FrAuS (Cmcm)

This crystal was derived from FrCuS (Cmcm; itself a constructed crystal) by replacing Cu by Au.

Method
We optimised the atoms and lattice with plane-wave r2SCAN in our DFT code, keeping the symmetry. We then ran the hybrid HSE06 (our DFT code) and PBEsol+SOC (VASP) on the result. For comparison we relaxed it with PBEsol (our DFT code).

Computing times, on virtual CPUs of a shared AMD EPYC server
Method | k-points | One run
r2SCAN (our DFT code) | 5×5×5 | 67 s on 1 CPU
PBEsol (our DFT code) | 5×5×5 | 39 s on 1 CPU
PBEsol+SOC (VASP) | 5×5×5 | not given
rMS-RPBEl (VASP) | 5×5×5 | not given
r2SCAN+rVV10 (our DFT code) | 5×5×5 | 25 s on 1 CPU
HSE06 (our DFT code) | 3×3×3 | 55 s on 1 CPU
DD-r2SCANH (VASP) | 3×3×3 | not given
One run is the wall time to compute the 6-atom cell from scratch, at fixed geometry with those k-points, plus any analysis of its bands, orbitals and charges, which differs between methods. One run of DD-r2SCANH (VASP) leaves out the run for its permittivity.

The formation energy's elemental references include the S8 molecule.

Properties
Property | Method and value
Band gap (eV) | r2SCAN gives 1.78, HSE06 gives 2.24, PBEsol gives 1.25, PBEsol+SOC gives 1.29
Formation energy (eV/atom) | r2SCAN gives −0.862, PBEsol gives −0.707
Volume per atom (Å³) | r2SCAN gives 39.54, PBEsol gives 37.86
Mean static permittivity | r2SCAN gives 8.2
Bulk modulus (GPa) | PBEsol gives 14
Harmonic-mean electron mass (m_e) | r2SCAN gives 0.293, PBEsol gives 0.241
Harmonic-mean hole mass (m_e) | r2SCAN gives 0.36

In r2SCAN the gap is direct. The hybrid DD-r2SCANH in the program VASP disagrees on the band gap, giving 3.11 eV. rMS-RPBEl in the program VASP disagrees on the volume per atom, giving 43.39 Å³.

Stability
At 0 K, r2SCAN finds no imaginary vibration at the zone centre, though PBEsol finds a vibration that is very soft or unstable.

Structure
The crystal is orthorhombic (Cmcm). Its primitive cell in POSCAR format:
FrAuS
1.0
2.6804 -7.6167 0
2.6804 7.6167 0
0 0 5.8103
S Au Fr
2 2 2
Direct
0.8799 0.1201 0.25
0.1201 0.8799 0.75
0 0 0
0 0 0.5
0.645 0.355 0.25
0.355 0.645 0.75